Relaxed crystal structures

NaPd3SiP (Imm2), relaxed in r2SCAN:
{"group": "Imm2", "cell": {"a": 7.012, "b": 9.78, "c": 5.663}, "sites": [["Na", "2a", 0, 0, 0], ["Na", "2b", 0, 0.5, 0.4518], ["Pd", "4c", 0.2143, 0, 0.4946], ["Pd", "8e", 0.2009, 0.2518, 0.244], ["Si", "4d", 0, 0.3564, 0.9363], ["P", "4d", 0, 0.1964, 0.5707]]}

Sr2Pd3Si (R-3m), relaxed in r2SCAN:
{"group": "R-3m", "cell": {"a": 5.756, "c": 12.456}, "sites": [["Pd", "9d", 0.5, 0, 0.5], ["Si", "3a", 0, 0, 0], ["Sr", "6c", 0, 0, 0.3723]]}

PdBeP (P-62m), relaxed in r2SCAN:
{"group": "P-62m", "cell": {"a": 5.994, "c": 3.763}, "sites": [["Pd", "3g", 0.6168, 0, 0.5], ["Be", "3f", 0.2663, 0, 0], ["P", "2c", "1/3", "2/3", 0], ["P", "1b", 0, 0, 0.5]]}

PdBeSi (P-62m), relaxed in r2SCAN:
{"group": "P-62m", "cell": {"a": 5.929, "c": 3.753}, "sites": [["Pd", "3g", 0.5999, 0, 0.5], ["Be", "3f", 0.2319, 0, 0], ["Si", "2c", "1/3", "2/3", 0], ["Si", "1b", 0, 0, 0.5]]}

Pd3Bi2S2 (R-3m), relaxed in r2SCAN:
{"group": "R-3m", "cell": {"a": 6.176, "c": 13.291}, "sites": [["Pd", "9d", 0.5, 0, 0.5], ["Bi", "3a", 0, 0, 0], ["Bi", "3b", 0, 0, 0.5], ["S", "6c", 0, 0, 0.2811]]}

Pd3PbBiS2 (R-3m), relaxed in r2SCAN:
{"group": "R-3m", "cell": {"a": 6.176, "c": 13.46}, "sites": [["Pd", "9d", 0.5, 0, 0.5], ["Bi", "3a", 0, 0, 0], ["Pb", "3b", 0, 0, 0.5], ["S", "6c", 0, 0, 0.2784]]}

KPd3BiS2 (R-3m), relaxed in r2SCAN:
{"group": "R-3m", "cell": {"a": 6.371, "c": 13.302}, "sites": [["Pd", "9d", 0.5, 0, 0.5], ["Bi", "3a", 0, 0, 0], ["K", "3b", 0, 0, 0.5], ["S", "6c", 0, 0, 0.2728]]}
